Relaxed surfaces of TlSe2 (I4/mcm)

Miller indices refer to the conventional cell with roughly a = 6.5 Å, c = 8.0 Å. A slab's termination, or an adsorbate's site, needn't be the most stable one. Unless it was free, the lattice is the bulk crystal's, which may come from another functional.

A (112) slab (20 Se and 10 Tl atoms), relaxed in r2SCAN with the first 12 atoms held:
30
Lattice="6.0918 0 0 0 9.1627 0 0 0 29.4978" pbc="T T F"
Se 1.662 2.291 12.485
Tl 5.568 0 13.239
Tl 5.568 4.581 13.239
Se 2.522 5.728 13.239
Se 2.522 8.016 13.239
Se 3.382 2.291 13.993
Se 5.107 6.872 15.505
Tl 2.921 0 16.259
Se 5.967 1.147 16.259
Se 5.967 3.435 16.259
Tl 2.921 4.581 16.259
Se 0.736 6.872 17.013
Tl 5.028 0.332 7.373
Se 3.809 3.446 7.499
Se 2.255 1.715 7.7
Se 4.07 7.125 9.366
Se 4.705 3.677 9.721
Tl 1.797 4.854 10.228
Se 5.311 1.487 10.252
Tl 2.562 0.284 10.434
Se 5.931 7.399 10.716
Se 2.559 1.764 18.782
Tl 5.927 8.879 19.064
Se 3.178 7.676 19.246
Tl 0.601 4.309 19.27
Se 3.784 5.486 19.777
Se 4.419 2.037 20.131
Se 0.142 7.448 21.798
Se 4.68 5.717 21.999
Tl 3.461 8.831 22.124

A (112) slab (20 Se and 10 Tl atoms), relaxed in r2SCAN:
30
Lattice="6.0918 0 0 0 9.1627 0 0 0 27.9863" pbc="T T F"
Se 4.252 6.872 7.268
Tl 2.291 0.028 8.03
Se 5.242 1.155 8.011
Se 5.242 3.427 8.011
Tl 2.291 4.554 8.03
Se 5.943 6.872 8.795
Se 1.765 2.291 10.192
Tl 5.518 4.609 10.942
Tl 5.518 9.135 10.942
Se 2.452 5.717 10.952
Se 2.452 8.027 10.952
Se 3.485 2.291 11.699
Se 5.086 6.872 13.257
Tl 2.921 0.012 13.993
Se 5.967 1.148 13.993
Se 5.967 3.433 13.993
Tl 2.921 4.569 13.993
Se 0.757 6.872 14.729
Se 2.358 2.291 16.287
Tl 0.325 4.609 17.044
Se 3.391 5.717 17.034
Se 3.391 8.027 17.034
Tl 0.325 9.135 17.044
Se 4.078 2.291 17.794
Se 5.991 6.872 19.191
Tl 3.552 0.028 19.957
Se 0.601 1.155 19.975
Se 0.601 3.427 19.975
Tl 3.552 4.554 19.957
Se 1.591 6.872 20.719

A (101) slab (12 Se and 6 Tl atoms), relaxed in r2SCAN with the first 6 atoms held:
18
Lattice="6.0918 0 0 2.6463 5.487 0 0 0 28.2681" pbc="T T F"
Se 6.029 2.83 12.242
Tl 8.214 5.158 12.873
Se 2.522 0.628 13.504
Se 2.522 2.539 14.764
Tl 5.568 3.496 15.395
Se 5.107 0.337 16.026
Se 3.643 1.134 7.226
Tl 5.083 3.807 7.735
Se 2.095 3.76 8.286
Se 4.942 0.409 9.027
Tl 2.028 1.356 10.444
Se 4.353 3.487 10.783
Se 3.337 5.167 17.485
Tl 3.016 1.812 17.824
Se 6.194 2.758 19.241
Se 5.595 4.894 19.982
Tl 2.607 4.847 20.533
Se 1.401 2.033 21.042

A (213) slab (24 Se and 12 Tl atoms), relaxed in r2SCAN with the first 16 atoms held:
36
Lattice="6.0918 0 0 -2.6463 14.0719 0 0 0 25.706" pbc="T T F"
Se 2.522 0.5 10.641
Se 3.382 4.019 10.64
Se -0.985 8.818 11.133
Se -0.124 12.337 11.132
Tl 2.921 11.217 11.378
Tl 2.921 6.742 12.361
Se -0.124 5.622 12.607
Se 0.736 9.142 12.606
Se -0.124 3.388 13.098
Se 2.461 13.941 13.1
Tl 2.921 2.268 13.345
Tl 0.275 11.865 14.328
Se 0.736 0.192 14.572
Se 3.321 10.745 14.574
Se 2.461 4.991 15.066
Se 3.321 8.51 15.065
Se 0.859 12.574 6.708
Se 5.708 1.303 7.134
Tl 2.599 1.246 7.658
Se 2.785 13.17 7.836
Tl -0.442 10.436 8.516
Se 2.461 9.517 8.646
Se 1.662 3.764 9.149
Se 2.509 7.297 9.185
Tl -0.455 6.179 9.462
Tl 5.678 1.643 10.449
Tl 0.165 7.368 15.257
Tl 0.206 2.832 16.244
Se 3.334 1.713 16.521
Se 4.181 5.246 16.557
Se 0.736 13.566 17.06
Tl 3.639 12.646 17.19
Se 0.411 9.912 17.87
Tl 3.244 7.764 18.047
Se 0.135 7.707 18.572
Se 2.338 10.508 18.998

A (211) slab (20 Se and 10 Tl atoms), relaxed in r2SCAN with the first 12 atoms held:
30
Lattice="6.0918 0 0 1.8472 10.1513 0 0 0 28.3671" pbc="T T F"
Tl 1.323 5.483 12.651
Se 1.723 2.27 12.991
Se 6.155 9.884 12.992
Se 4.369 6 13.674
Se 1.784 8.538 13.673
Tl 4.769 2.788 14.014
Tl 2.122 0.093 15.377
Se 0.862 4.495 15.718
Se 4.369 7.033 15.716
Se 5.168 0.611 16.4
Se 2.583 3.149 16.398
Tl 7.415 7.55 16.739
Se 0.89 1.283 7.332
Tl 3.727 6.871 7.504
Se 6.747 5.981 7.821
Se 4.28 9.883 8.081
Tl 1.291 3.447 9.049
Se 6.851 7.316 9.732
Tl 5.004 0.438 9.796
Se 3.49 4.927 10.069
Se 5.153 3.514 10.827
Se 1.891 1.176 10.976
Tl 3.951 8.14 11.26
Tl 4.869 4.625 17.905
Se 5.239 1.536 18.504
Se 4.901 7.836 18.927
Se 3.277 9.374 19.335
Tl 2.178 2.188 19.36
Se 1.402 5.674 19.412
Se 6.467 7.263 20.673
